Relaxed structures from a DFT study of an adlayer of atomic H on Si-terminated tetragonal MoSi2(112)

They can include metastable forms and reference structures, such as a clean host or a free molecule. Learned potentials proposed many of the starting structures, and made any amorphous part.

A slab (HMo24Si60), relaxed in rev-vdW-DF2 with the first 48 atoms held:
85
Lattice="12.8556 0 0 -3.222 9.6417 0 0 0 22.5" pbc="T T F"
Si 3.178 3.18 6
Si 9.606 3.18 6
Si -0.039 6.394 6
Si 6.389 6.394 6
Si 3.172 9.608 6
Si 9.6 9.608 6
Si 5.609 2.397 6.673
Si 12.036 2.397 6.673
Si 2.392 5.611 6.673
Si 8.82 5.611 6.673
Si -0.825 8.825 6.673
Si 5.603 8.825 6.673
Mo 1.581 1.583 7.321
Mo 8.009 1.583 7.321
Mo 4.793 4.797 7.321
Mo 11.22 4.797 7.321
Mo 1.576 8.011 7.321
Mo 8.004 8.011 7.321
Si 3.982 0.769 7.968
Si 10.41 0.769 7.968
Si 0.765 3.983 7.968
Si 7.193 3.983 7.968
Si 3.977 7.197 7.968
Si 10.404 7.197 7.968
Si 3.196 3.199 8.641
Si 9.624 3.199 8.641
Si -0.02 6.413 8.641
Si 6.407 6.413 8.641
Si 3.191 9.627 8.641
Si 9.619 9.627 8.641
Mo 5.597 2.385 9.289
Mo 12.024 2.385 9.289
Mo 2.38 5.599 9.289
Mo 8.808 5.599 9.289
Mo -0.836 8.813 9.289
Mo 5.591 8.813 9.289
Si 1.57 1.571 9.937
Si 7.997 1.571 9.937
Si 4.781 4.785 9.937
Si 11.209 4.785 9.937
Si 1.564 7.999 9.937
Si 7.992 7.999 9.937
Si 4 0.787 10.609
Si 10.428 0.787 10.609
Si 0.784 4.001 10.609
Si 7.212 4.001 10.609
Si 3.995 7.215 10.609
Si 10.423 7.215 10.609
Mo 3.197 3.187 11.256
Mo 9.618 3.19 11.265
Mo -0.031 6.409 11.259
Mo 6.402 6.404 11.261
Mo 3.182 9.617 11.263
Mo 9.613 9.62 11.264
Si 5.605 2.405 11.847
Si 2.397 5.616 11.843
Si 8.82 5.618 11.845
Si -0.829 8.834 11.845
Si 5.599 8.831 11.846
Si 12.042 2.399 11.86
Si 8.019 1.57 12.729
Si 4.802 4.784 12.732
Si 11.24 4.779 12.737
Si 1.582 7.996 12.723
Si 8.015 7.997 12.728
Si 1.58 1.585 12.757
Mo 0.804 4.012 13.146
Mo 4.019 0.804 13.168
Mo 10.444 0.801 13.162
Mo 7.239 4.02 13.167
Mo -2.411 7.238 13.174
Mo 4.017 7.234 13.173
Si 9.669 3.132 13.862
Si 3.214 3.152 13.857
Si -0.001 6.35 13.861
Si 6.429 6.358 13.858
Si 3.21 9.571 13.861
Si 9.616 9.603 13.853
Si 5.827 2.295 14.314
Si 2.548 5.528 14.305
Si 9.041 5.505 14.312
Si -0.623 8.73 14.311
Si 5.832 8.726 14.312
Si -0.619 2.304 14.475
H -0.69 2.321 15.981

A slab (H3Mo24Si60), relaxed in rev-vdW-DF2 with the first 48 atoms held:
87
Lattice="12.8556 0 0 -3.222 9.6417 0 0 0 22.5" pbc="T T F"
Si 3.178 3.18 6
Si 9.606 3.18 6
Si -0.039 6.394 6
Si 6.389 6.394 6
Si 3.172 9.608 6
Si 9.6 9.608 6
Si 5.609 2.397 6.673
Si 12.036 2.397 6.673
Si 2.392 5.611 6.673
Si 8.82 5.611 6.673
Si -0.825 8.825 6.673
Si 5.603 8.825 6.673
Mo 1.581 1.583 7.321
Mo 8.009 1.583 7.321
Mo 4.793 4.797 7.321
Mo 11.22 4.797 7.321
Mo 1.576 8.011 7.321
Mo 8.004 8.011 7.321
Si 3.982 0.769 7.968
Si 10.41 0.769 7.968
Si 0.765 3.983 7.968
Si 7.193 3.983 7.968
Si 3.977 7.197 7.968
Si 10.404 7.197 7.968
Si 3.196 3.199 8.641
Si 9.624 3.199 8.641
Si -0.02 6.413 8.641
Si 6.407 6.413 8.641
Si 3.191 9.627 8.641
Si 9.619 9.627 8.641
Mo 5.597 2.385 9.289
Mo 12.024 2.385 9.289
Mo 2.38 5.599 9.289
Mo 8.808 5.599 9.289
Mo -0.836 8.813 9.289
Mo 5.591 8.813 9.289
Si 1.57 1.571 9.937
Si 7.997 1.571 9.937
Si 4.781 4.785 9.937
Si 11.209 4.785 9.937
Si 1.564 7.999 9.937
Si 7.992 7.999 9.937
Si 4 0.787 10.609
Si 10.428 0.787 10.609
Si 0.784 4.001 10.609
Si 7.212 4.001 10.609
Si 3.995 7.215 10.609
Si 10.423 7.215 10.609
Mo 3.201 3.189 11.26
Mo 9.614 3.2 11.263
Mo -0.03 6.414 11.263
Mo 6.413 6.402 11.26
Mo 3.181 9.628 11.263
Mo 9.624 9.616 11.26
Si 5.605 2.404 11.843
Si 8.816 5.618 11.843
Si -0.828 8.832 11.843
Si 12.041 2.397 11.865
Si 2.396 5.611 11.865
Si 5.607 8.825 11.865
Si 8.027 1.571 12.732
Si 11.238 4.785 12.732
Si 1.594 7.998 12.732
Si 1.578 1.588 12.75
Si 4.789 4.802 12.75
Si 8 8.016 12.75
Mo 10.435 0.789 13.121
Mo 0.791 4.003 13.121
Mo 4.002 7.217 13.121
Mo 4.019 0.803 13.18
Mo 7.231 4.017 13.18
Mo -2.413 7.231 13.18
Si 3.161 3.194 13.85
Si 6.373 6.408 13.85
Si 9.584 9.622 13.85
Si 9.664 3.122 13.86
Si 0.019 6.336 13.86
Si 3.23 9.55 13.86
Si 5.753 2.335 14.299
Si 8.965 5.549 14.299
Si -0.68 8.763 14.299
Si -0.702 2.365 14.478
Si 2.509 5.579 14.478
Si 5.72 8.792 14.478
H -0.762 2.352 15.985
H 2.448 5.565 15.986
H 5.66 8.779 15.986

A slab (H3Mo24Si60), relaxed in rev-vdW-DF2 with the first 48 atoms held:
87
Lattice="12.8556 0 0 -3.222 9.6417 0 0 0 22.5" pbc="T T F"
Si 3.178 3.18 6
Si 9.606 3.18 6
Si -0.039 6.394 6
Si 6.389 6.394 6
Si 3.172 9.608 6
Si 9.6 9.608 6
Si 5.609 2.397 6.673
Si 12.036 2.397 6.673
Si 2.392 5.611 6.673
Si 8.82 5.611 6.673
Si -0.825 8.825 6.673
Si 5.603 8.825 6.673
Mo 1.581 1.583 7.321
Mo 8.009 1.583 7.321
Mo 4.793 4.797 7.321
Mo 11.22 4.797 7.321
Mo 1.576 8.011 7.321
Mo 8.004 8.011 7.321
Si 3.982 0.769 7.968
Si 10.41 0.769 7.968
Si 0.765 3.983 7.968
Si 7.193 3.983 7.968
Si 3.977 7.197 7.968
Si 10.404 7.197 7.968
Si 3.196 3.199 8.641
Si 9.624 3.199 8.641
Si -0.02 6.413 8.641
Si 6.407 6.413 8.641
Si 3.191 9.627 8.641
Si 9.619 9.627 8.641
Mo 5.597 2.385 9.289
Mo 12.024 2.385 9.289
Mo 2.38 5.599 9.289
Mo 8.808 5.599 9.289
Mo -0.836 8.813 9.289
Mo 5.591 8.813 9.289
Si 1.57 1.571 9.937
Si 7.997 1.571 9.937
Si 4.781 4.785 9.937
Si 11.209 4.785 9.937
Si 1.564 7.999 9.937
Si 7.992 7.999 9.937
Si 4 0.787 10.609
Si 10.428 0.787 10.609
Si 0.784 4.001 10.609
Si 7.212 4.001 10.609
Si 3.995 7.215 10.609
Si 10.423 7.215 10.609
Mo 3.191 3.191 11.264
Mo 9.615 3.199 11.258
Mo -0.02 6.405 11.258
Mo 6.414 6.407 11.259
Mo 3.184 9.628 11.261
Mo 9.619 9.623 11.251
Si 5.61 2.4 11.841
Si 12.037 2.401 11.843
Si -0.821 8.83 11.84
Si 2.391 5.613 11.864
Si 8.817 5.616 11.861
Si 5.612 8.826 11.863
Si 1.586 1.575 12.723
Si 8.024 1.567 12.743
Si 11.211 4.802 12.749
Si 1.593 7.998 12.745
Si 4.786 4.803 12.751
Si 8.005 8.007 12.772
Mo 10.443 0.8 13.149
Mo 4.006 7.214 13.121
Mo 10.439 7.222 13.148
Mo 4.024 0.806 13.18
Mo 0.792 4.01 13.16
Mo 7.219 4.013 13.166
Si 9.61 3.18 13.849
Si 3.173 3.19 13.853
Si 0.007 6.355 13.855
Si 6.397 6.388 13.854
Si 3.224 9.556 13.858
Si 9.617 9.584 13.85
Si -0.724 2.366 14.3
Si 5.731 2.375 14.297
Si -0.718 8.774 14.293
Si 2.542 5.572 14.483
Si 8.95 5.561 14.474
Si 5.705 8.784 14.469
H 2.47 5.555 15.99
H 8.912 5.567 15.982
H 5.668 8.796 15.978

A slab (H3Mo24Si60), relaxed in rev-vdW-DF2 with the first 48 atoms held:
87
Lattice="12.8556 0 0 -3.222 9.6417 0 0 0 22.5" pbc="T T F"
Si 3.178 3.18 6
Si 9.606 3.18 6
Si -0.039 6.394 6
Si 6.389 6.394 6
Si 3.172 9.608 6
Si 9.6 9.608 6
Si 5.609 2.397 6.673
Si 12.036 2.397 6.673
Si 2.392 5.611 6.673
Si 8.82 5.611 6.673
Si -0.825 8.825 6.673
Si 5.603 8.825 6.673
Mo 1.581 1.583 7.321
Mo 8.009 1.583 7.321
Mo 4.793 4.797 7.321
Mo 11.22 4.797 7.321
Mo 1.576 8.011 7.321
Mo 8.004 8.011 7.321
Si 3.982 0.769 7.968
Si 10.41 0.769 7.968
Si 0.765 3.983 7.968
Si 7.193 3.983 7.968
Si 3.977 7.197 7.968
Si 10.404 7.197 7.968
Si 3.196 3.199 8.641
Si 9.624 3.199 8.641
Si -0.02 6.413 8.641
Si 6.407 6.413 8.641
Si 3.191 9.627 8.641
Si 9.619 9.627 8.641
Mo 5.597 2.385 9.289
Mo 12.024 2.385 9.289
Mo 2.38 5.599 9.289
Mo 8.808 5.599 9.289
Mo -0.836 8.813 9.289
Mo 5.591 8.813 9.289
Si 1.57 1.571 9.937
Si 7.997 1.571 9.937
Si 4.781 4.785 9.937
Si 11.209 4.785 9.937
Si 1.564 7.999 9.937
Si 7.992 7.999 9.937
Si 4 0.787 10.609
Si 10.428 0.787 10.609
Si 0.784 4.001 10.609
Si 7.212 4.001 10.609
Si 3.995 7.215 10.609
Si 10.423 7.215 10.609
Mo 3.186 3.198 11.268
Mo 9.62 3.184 11.28
Mo -0.023 6.403 11.261
Mo 6.406 6.405 11.26
Mo 3.185 9.625 11.26
Mo 9.595 9.627 11.261
Si 5.609 2.393 11.844
Si 12.049 2.381 11.847
Si -0.816 8.832 11.844
Si 5.632 8.811 11.812
Si 2.388 5.62 11.858
Si 8.818 5.62 11.859
Si 1.561 1.589 12.749
Si 7.989 1.603 12.701
Si 4.772 4.821 12.734
Si 11.2 4.829 12.721
Si 1.573 8.003 12.755
Si 8.011 8.004 12.76
Mo -2.414 7.233 13.149
Mo 4.015 0.814 13.182
Mo 10.442 0.798 13.226
Mo 0.797 4.024 13.166
Mo 7.221 4.018 13.164
Mo 4.01 7.231 13.153
Si 6.325 0.04 13.849
Si 6.387 6.413 13.847
Si 12.812 0.003 13.855
Si 3.122 3.241 13.863
Si 9.544 3.25 13.874
Si -0.05 6.408 13.857
Si 5.388 9.039 14.209
Si 5.487 2.659 14.31
Si 11.904 2.709 14.305
Si -0.894 8.961 14.313
Si 2.324 5.787 14.473
Si 8.738 5.808 14.479
H 9.849 0.276 14.967
H 2.316 5.734 15.981
H 8.731 5.752 15.987

A slab (H6Mo24Si60), relaxed in rev-vdW-DF2 with the first 48 atoms held:
90
Lattice="12.8556 0 0 -3.222 9.6417 0 0 0 22.5" pbc="T T F"
Si 3.178 3.18 6
Si 9.606 3.18 6
Si -0.039 6.394 6
Si 6.389 6.394 6
Si 3.172 9.608 6
Si 9.6 9.608 6
Si 5.609 2.397 6.673
Si 12.036 2.397 6.673
Si 2.392 5.611 6.673
Si 8.82 5.611 6.673
Si -0.825 8.825 6.673
Si 5.603 8.825 6.673
Mo 1.581 1.583 7.321
Mo 8.009 1.583 7.321
Mo 4.793 4.797 7.321
Mo 11.22 4.797 7.321
Mo 1.576 8.011 7.321
Mo 8.004 8.011 7.321
Si 3.982 0.769 7.968
Si 10.41 0.769 7.968
Si 0.765 3.983 7.968
Si 7.193 3.983 7.968
Si 3.977 7.197 7.968
Si 10.404 7.197 7.968
Si 3.196 3.199 8.641
Si 9.624 3.199 8.641
Si -0.02 6.413 8.641
Si 6.407 6.413 8.641
Si 3.191 9.627 8.641
Si 9.619 9.627 8.641
Mo 5.597 2.385 9.289
Mo 12.024 2.385 9.289
Mo 2.38 5.599 9.289
Mo 8.808 5.599 9.289
Mo -0.836 8.813 9.289
Mo 5.591 8.813 9.289
Si 1.57 1.571 9.937
Si 7.997 1.571 9.937
Si 4.781 4.785 9.937
Si 11.209 4.785 9.937
Si 1.564 7.999 9.937
Si 7.992 7.999 9.937
Si 4 0.787 10.609
Si 10.428 0.787 10.609
Si 0.784 4.001 10.609
Si 7.212 4.001 10.609
Si 3.995 7.215 10.609
Si 10.423 7.215 10.609
Mo 3.199 3.202 11.253
Mo 9.627 3.202 11.252
Mo -0.017 6.416 11.253
Mo 6.41 6.416 11.252
Mo 3.194 9.63 11.253
Mo 9.622 9.63 11.253
Si 5.613 2.401 11.873
Si 12.041 2.401 11.873
Si 2.396 5.615 11.873
Si 8.824 5.615 11.873
Si -0.82 8.829 11.873
Si 5.608 8.829 11.873
Si 1.581 1.584 12.763
Si 8.009 1.584 12.763
Si 4.792 4.798 12.763
Si 11.22 4.798 12.765
Si 1.576 8.012 12.763
Si 8.003 8.011 12.766
Mo 4.007 0.793 13.126
Mo 10.435 0.793 13.126
Mo 0.79 4.007 13.126
Mo 7.219 4.007 13.126
Mo 4.002 7.221 13.127
Mo 10.43 7.221 13.126
Si 3.173 3.177 13.846
Si 9.601 3.176 13.846
Si -0.043 6.391 13.845
Si 6.386 6.389 13.846
Si 3.168 9.605 13.846
Si 9.597 9.605 13.845
Si -0.79 2.433 14.482
Si 5.639 2.432 14.482
Si 2.422 5.646 14.482
Si 8.85 5.646 14.482
Si -0.795 8.861 14.482
Si 5.634 8.859 14.481
H 5.61 2.405 15.991
H 12.035 2.406 15.991
H 2.392 5.619 15.991
H 8.82 5.618 15.991
H -0.825 8.833 15.991
H 5.604 8.83 15.991

A slab (H6Mo24Si60), relaxed in rev-vdW-DF2 with the first 48 atoms held:
90
Lattice="12.8556 0 0 -3.222 9.6417 0 0 0 22.5" pbc="T T F"
Si 3.178 3.18 6
Si 9.606 3.18 6
Si -0.039 6.394 6
Si 6.389 6.394 6
Si 3.172 9.608 6
Si 9.6 9.608 6
Si 5.609 2.397 6.673
Si 12.036 2.397 6.673
Si 2.392 5.611 6.673
Si 8.82 5.611 6.673
Si -0.825 8.825 6.673
Si 5.603 8.825 6.673
Mo 1.581 1.583 7.321
Mo 8.009 1.583 7.321
Mo 4.793 4.797 7.321
Mo 11.22 4.797 7.321
Mo 1.576 8.011 7.321
Mo 8.004 8.011 7.321
Si 3.982 0.769 7.968
Si 10.41 0.769 7.968
Si 0.765 3.983 7.968
Si 7.193 3.983 7.968
Si 3.977 7.197 7.968
Si 10.404 7.197 7.968
Si 3.196 3.199 8.641
Si 9.624 3.199 8.641
Si -0.02 6.413 8.641
Si 6.407 6.413 8.641
Si 3.191 9.627 8.641
Si 9.619 9.627 8.641
Mo 5.597 2.385 9.289
Mo 12.024 2.385 9.289
Mo 2.38 5.599 9.289
Mo 8.808 5.599 9.289
Mo -0.836 8.813 9.289
Mo 5.591 8.813 9.289
Si 1.57 1.571 9.937
Si 7.997 1.571 9.937
Si 4.781 4.785 9.937
Si 11.209 4.785 9.937
Si 1.564 7.999 9.937
Si 7.992 7.999 9.937
Si 4 0.787 10.609
Si 10.428 0.787 10.609
Si 0.784 4.001 10.609
Si 7.212 4.001 10.609
Si 3.995 7.215 10.609
Si 10.423 7.215 10.609
Mo 3.192 3.208 11.261
Mo 9.625 3.197 11.253
Mo -0.011 6.406 11.26
Mo 6.391 6.422 11.268
Mo 3.202 9.61 11.264
Mo 9.619 9.625 11.254
Si 12.041 2.401 11.845
Si 5.614 2.401 11.865
Si 2.389 5.615 11.878
Si 8.825 5.611 11.867
Si -0.821 8.827 11.869
Si 5.605 8.828 11.869
Si 1.594 1.572 12.74
Si 4.804 4.788 12.749
Si 11.212 4.802 12.747
Si 8.016 1.58 12.77
Si 1.573 8.017 12.75
Si 8.006 8.012 12.762
Mo 4.014 0.79 13.122
Mo 7.214 4.008 13.124
Mo 10.427 7.215 13.121
Mo 10.449 0.802 13.152
Mo 0.794 4.01 13.155
Mo 4.004 7.224 13.227
Si 3.211 3.145 13.845
Si 9.579 3.197 13.849
Si -0.039 6.392 13.848
Si 3.179 9.619 13.845
Si 6.424 6.377 13.856
Si 9.643 9.562 13.853
Si -0.751 2.393 14.293
Si 5.719 2.364 14.479
Si 2.524 5.515 14.5
Si 8.866 5.638 14.479
Si -0.723 8.787 14.471
Si 5.728 8.813 14.477
H 3.676 6.948 14.93
H 5.664 2.358 15.988
H 2.424 5.46 15.998
H 8.843 5.605 15.988
H -0.768 8.795 15.979
H 5.664 8.805 15.983

A slab (H6Mo24Si60), relaxed in rev-vdW-DF2 with the first 48 atoms held:
90
Lattice="12.8556 0 0 -3.222 9.6417 0 0 0 22.5" pbc="T T F"
Si 3.178 3.18 6
Si 9.606 3.18 6
Si -0.039 6.394 6
Si 6.389 6.394 6
Si 3.172 9.608 6
Si 9.6 9.608 6
Si 5.609 2.397 6.673
Si 12.036 2.397 6.673
Si 2.392 5.611 6.673
Si 8.82 5.611 6.673
Si -0.825 8.825 6.673
Si 5.603 8.825 6.673
Mo 1.581 1.583 7.321
Mo 8.009 1.583 7.321
Mo 4.793 4.797 7.321
Mo 11.22 4.797 7.321
Mo 1.576 8.011 7.321
Mo 8.004 8.011 7.321
Si 3.982 0.769 7.968
Si 10.41 0.769 7.968
Si 0.765 3.983 7.968
Si 7.193 3.983 7.968
Si 3.977 7.197 7.968
Si 10.404 7.197 7.968
Si 3.196 3.199 8.641
Si 9.624 3.199 8.641
Si -0.02 6.413 8.641
Si 6.407 6.413 8.641
Si 3.191 9.627 8.641
Si 9.619 9.627 8.641
Mo 5.597 2.385 9.289
Mo 12.024 2.385 9.289
Mo 2.38 5.599 9.289
Mo 8.808 5.599 9.289
Mo -0.836 8.813 9.289
Mo 5.591 8.813 9.289
Si 1.57 1.571 9.937
Si 7.997 1.571 9.937
Si 4.781 4.785 9.937
Si 11.209 4.785 9.937
Si 1.564 7.999 9.937
Si 7.992 7.999 9.937
Si 4 0.787 10.609
Si 10.428 0.787 10.609
Si 0.784 4.001 10.609
Si 7.212 4.001 10.609
Si 3.995 7.215 10.609
Si 10.423 7.215 10.609
Mo 3.202 3.2 11.256
Mo 9.608 3.205 11.264
Mo -0.018 6.412 11.253
Mo 6.407 6.4 11.268
Mo 3.194 9.625 11.26
Mo 9.618 9.633 11.255
Si 2.396 5.612 11.846
Si 5.615 2.395 11.877
Si 12.047 2.4 11.869
Si 8.827 5.607 11.871
Si -0.827 8.831 11.868
Si 5.602 8.832 11.866
Si 4.797 4.8 12.725
Si 1.564 8.025 12.743
Si 1.577 1.58 12.77
Si 8.016 1.577 12.759
Si 11.215 4.799 12.776
Si 8.004 8.017 12.758
Mo 4.004 0.789 13.114
Mo 10.433 0.793 13.125
Mo 10.424 7.227 13.119
Mo 0.798 4.016 13.154
Mo 7.226 4.01 13.224
Mo 4.009 7.225 13.164
Si 3.189 3.164 13.842
Si 9.612 3.189 13.849
Si -0.086 6.43 13.85
Si 3.165 9.62 13.848
Si 6.386 6.43 13.852
Si 9.581 9.613 13.857
Si 2.388 5.672 14.296
Si 5.574 2.466 14.495
Si 11.989 2.504 14.478
Si 8.775 5.798 14.487
Si -0.837 8.898 14.469
Si 5.622 8.905 14.485
H 6.934 3.705 14.93
H 5.503 2.377 15.993
H 11.996 2.476 15.987
H 8.748 5.712 15.993
H -0.838 8.871 15.978
H 5.576 8.871 15.994

A slab (H12Mo24Si60), relaxed in rev-vdW-DF2 with the first 48 atoms held:
96
Lattice="12.8556 0 0 -3.222 9.6417 0 0 0 22.5" pbc="T T F"
Si 3.178 3.18 6
Si 9.606 3.18 6
Si -0.039 6.394 6
Si 6.389 6.394 6
Si 3.172 9.608 6
Si 9.6 9.608 6
Si 5.609 2.397 6.673
Si 12.036 2.397 6.673
Si 2.392 5.611 6.673
Si 8.82 5.611 6.673
Si -0.825 8.825 6.673
Si 5.603 8.825 6.673
Mo 1.581 1.583 7.321
Mo 8.009 1.583 7.321
Mo 4.793 4.797 7.321
Mo 11.22 4.797 7.321
Mo 1.576 8.011 7.321
Mo 8.004 8.011 7.321
Si 3.982 0.769 7.968
Si 10.41 0.769 7.968
Si 0.765 3.983 7.968
Si 7.193 3.983 7.968
Si 3.977 7.197 7.968
Si 10.404 7.197 7.968
Si 3.196 3.199 8.641
Si 9.624 3.199 8.641
Si -0.02 6.413 8.641
Si 6.407 6.413 8.641
Si 3.191 9.627 8.641
Si 9.619 9.627 8.641
Mo 5.597 2.385 9.289
Mo 12.024 2.385 9.289
Mo 2.38 5.599 9.289
Mo 8.808 5.599 9.289
Mo -0.836 8.813 9.289
Mo 5.591 8.813 9.289
Si 1.57 1.571 9.937
Si 7.997 1.571 9.937
Si 4.781 4.785 9.937
Si 11.209 4.785 9.937
Si 1.564 7.999 9.937
Si 7.992 7.999 9.937
Si 4 0.787 10.609
Si 10.428 0.787 10.609
Si 0.784 4.001 10.609
Si 7.212 4.001 10.609
Si 3.995 7.215 10.609
Si 10.423 7.215 10.609
Mo 3.19 3.189 11.284
Mo 9.618 3.189 11.284
Mo -0.026 6.403 11.284
Mo 6.402 6.403 11.284
Mo 3.185 9.616 11.284
Mo 9.613 9.617 11.284
Si 5.609 2.399 11.883
Si 12.037 2.399 11.883
Si 2.393 5.613 11.883
Si 8.821 5.613 11.883
Si -0.824 8.827 11.883
Si 5.604 8.827 11.883
Si 1.602 1.577 12.739
Si 8.03 1.576 12.739
Si 4.813 4.79 12.739
Si 11.241 4.791 12.739
Si 1.597 8.004 12.739
Si 8.024 8.005 12.739
Mo 4.014 0.799 13.208
Mo 10.442 0.799 13.207
Mo 0.797 4.013 13.207
Mo 7.225 4.012 13.208
Mo 4.009 7.227 13.207
Mo 10.436 7.227 13.207
Si 3.233 3.147 13.851
Si 9.661 3.148 13.852
Si 0.016 6.362 13.851
Si 6.444 6.362 13.852
Si -3.201 9.575 13.852
Si 3.228 9.575 13.852
Si -0.535 2.216 14.5
Si 5.894 2.214 14.5
Si 2.678 5.428 14.5
Si 9.103 5.429 14.5
Si -0.54 8.642 14.5
Si 5.888 8.643 14.5
H 3.835 0.443 14.919
H 10.269 0.442 14.919
H 0.62 3.659 14.919
H 7.051 3.654 14.919
H 3.834 6.868 14.919
H 10.259 6.872 14.919
H -0.692 2.204 15.993
H 5.737 2.202 15.993
H 2.519 5.417 15.992
H 8.948 5.417 15.993
H -0.696 8.629 15.993
H 5.73 8.632 15.993

A slab (H12Mo24Si60), relaxed in rev-vdW-DF2 with the first 48 atoms held:
96
Lattice="12.8556 0 0 -3.222 9.6417 0 0 0 22.5" pbc="T T F"
Si 3.178 3.18 6
Si 9.606 3.18 6
Si -0.039 6.394 6
Si 6.389 6.394 6
Si 3.172 9.608 6
Si 9.6 9.608 6
Si 5.609 2.397 6.673
Si 12.036 2.397 6.673
Si 2.392 5.611 6.673
Si 8.82 5.611 6.673
Si -0.825 8.825 6.673
Si 5.603 8.825 6.673
Mo 1.581 1.583 7.321
Mo 8.009 1.583 7.321
Mo 4.793 4.797 7.321
Mo 11.22 4.797 7.321
Mo 1.576 8.011 7.321
Mo 8.004 8.011 7.321
Si 3.982 0.769 7.968
Si 10.41 0.769 7.968
Si 0.765 3.983 7.968
Si 7.193 3.983 7.968
Si 3.977 7.197 7.968
Si 10.404 7.197 7.968
Si 3.196 3.199 8.641
Si 9.624 3.199 8.641
Si -0.02 6.413 8.641
Si 6.407 6.413 8.641
Si 3.191 9.627 8.641
Si 9.619 9.627 8.641
Mo 5.597 2.385 9.289
Mo 12.024 2.385 9.289
Mo 2.38 5.599 9.289
Mo 8.808 5.599 9.289
Mo -0.836 8.813 9.289
Mo 5.591 8.813 9.289
Si 1.57 1.571 9.937
Si 7.997 1.571 9.937
Si 4.781 4.785 9.937
Si 11.209 4.785 9.937
Si 1.564 7.999 9.937
Si 7.992 7.999 9.937
Si 4 0.787 10.609
Si 10.428 0.787 10.609
Si 0.784 4.001 10.609
Si 7.212 4.001 10.609
Si 3.995 7.215 10.609
Si 10.423 7.215 10.609
Mo 3.19 3.189 11.284
Mo 9.618 3.189 11.284
Mo -0.026 6.403 11.284
Mo 6.402 6.403 11.284
Mo 3.185 9.617 11.284
Mo 9.613 9.616 11.284
Si 5.609 2.399 11.883
Si 12.037 2.399 11.883
Si 2.392 5.613 11.883
Si 8.821 5.613 11.883
Si -0.824 8.827 11.883
Si 5.604 8.827 11.883
Si 1.601 1.577 12.74
Si 8.029 1.577 12.739
Si 4.813 4.791 12.738
Si 11.241 4.791 12.739
Si 1.596 8.004 12.74
Si 8.024 8.005 12.739
Mo 4.013 0.799 13.207
Mo 10.441 0.799 13.207
Mo 0.797 4.013 13.208
Mo 7.224 4.013 13.207
Mo 4.008 7.227 13.207
Mo 10.436 7.227 13.208
Si 3.232 3.148 13.851
Si 9.66 3.148 13.851
Si 0.015 6.362 13.852
Si 6.444 6.362 13.851
Si 3.227 9.576 13.851
Si 9.654 9.576 13.852
Si -0.536 2.215 14.5
Si 5.894 2.214 14.499
Si 2.677 5.428 14.5
Si 9.104 5.428 14.501
Si -0.54 8.643 14.501
Si 5.888 8.642 14.5
H 3.834 0.447 14.92
H 10.263 0.445 14.92
H 0.624 3.655 14.92
H 7.044 3.659 14.919
H 3.83 6.871 14.919
H 10.257 6.872 14.92
H -0.693 2.204 15.993
H 5.737 2.199 15.992
H 2.521 5.414 15.993
H 8.946 5.417 15.993
H -0.696 8.632 15.994
H 5.733 8.629 15.993

A slab (H12Mo24Si60), relaxed in rev-vdW-DF2 with the first 48 atoms held:
96
Lattice="12.8556 0 0 -3.222 9.6417 0 0 0 22.5" pbc="T T F"
Si 3.178 3.18 6
Si 9.606 3.18 6
Si -0.039 6.394 6
Si 6.389 6.394 6
Si 3.172 9.608 6
Si 9.6 9.608 6
Si 5.609 2.397 6.673
Si 12.036 2.397 6.673
Si 2.392 5.611 6.673
Si 8.82 5.611 6.673
Si -0.825 8.825 6.673
Si 5.603 8.825 6.673
Mo 1.581 1.583 7.321
Mo 8.009 1.583 7.321
Mo 4.793 4.797 7.321
Mo 11.22 4.797 7.321
Mo 1.576 8.011 7.321
Mo 8.004 8.011 7.321
Si 3.982 0.769 7.968
Si 10.41 0.769 7.968
Si 0.765 3.983 7.968
Si 7.193 3.983 7.968
Si 3.977 7.197 7.968
Si 10.404 7.197 7.968
Si 3.196 3.199 8.641
Si 9.624 3.199 8.641
Si -0.02 6.413 8.641
Si 6.407 6.413 8.641
Si 3.191 9.627 8.641
Si 9.619 9.627 8.641
Mo 5.597 2.385 9.289
Mo 12.024 2.385 9.289
Mo 2.38 5.599 9.289
Mo 8.808 5.599 9.289
Mo -0.836 8.813 9.289
Mo 5.591 8.813 9.289
Si 1.57 1.571 9.937
Si 7.997 1.571 9.937
Si 4.781 4.785 9.937
Si 11.209 4.785 9.937
Si 1.564 7.999 9.937
Si 7.992 7.999 9.937
Si 4 0.787 10.609
Si 10.428 0.787 10.609
Si 0.784 4.001 10.609
Si 7.212 4.001 10.609
Si 3.995 7.215 10.609
Si 10.423 7.215 10.609
Mo 3.187 3.218 11.271
Mo 9.611 3.197 11.29
Mo -0.031 6.395 11.281
Mo 6.395 6.397 11.284
Mo 3.198 9.613 11.278
Mo 9.624 9.624 11.329
Si 5.604 2.402 11.87
Si 12.056 2.385 11.924
Si 2.38 5.63 11.88
Si 8.827 5.591 11.891
Si -0.841 8.838 11.912
Si 5.599 8.815 11.875
Si 1.632 1.628 12.609
Si 7.974 7.981 12.626
Si 8.015 1.576 12.707
Si 4.784 4.797 12.729
Si 11.203 4.812 12.719
Si 1.574 8.011 12.694
Mo 4.019 0.794 13.112
Mo 10.436 0.78 13.173
Mo 0.809 4.029 13.201
Mo 7.199 4.003 13.229
Mo 3.992 7.239 13.223
Mo 10.43 7.225 13.217
Si 3.202 3.104 13.847
Si 3.133 9.625 13.847
Si 9.513 3.188 13.876
Si -0.005 6.355 13.854
Si 6.346 6.458 13.857
Si 9.563 9.5 13.883
Si 5.681 2.366 14.505
Si 11.773 2.832 14.477
Si 2.692 5.403 14.502
Si 8.62 5.925 14.508
Si -0.394 8.618 14.508
Si 5.458 9.125 14.491
H 11.217 0.146 14.693
H 0.691 0.869 14.738
H 0.611 3.569 14.886
H 6.783 3.901 14.929
H 10.261 6.841 14.922
H 3.547 7.03 14.912
H 5.606 2.29 16.004
H 11.791 2.584 15.959
H 2.597 5.338 15.999
H 8.58 5.8 16.003
H -0.531 8.619 16.012
H 5.463 9.035 15.994
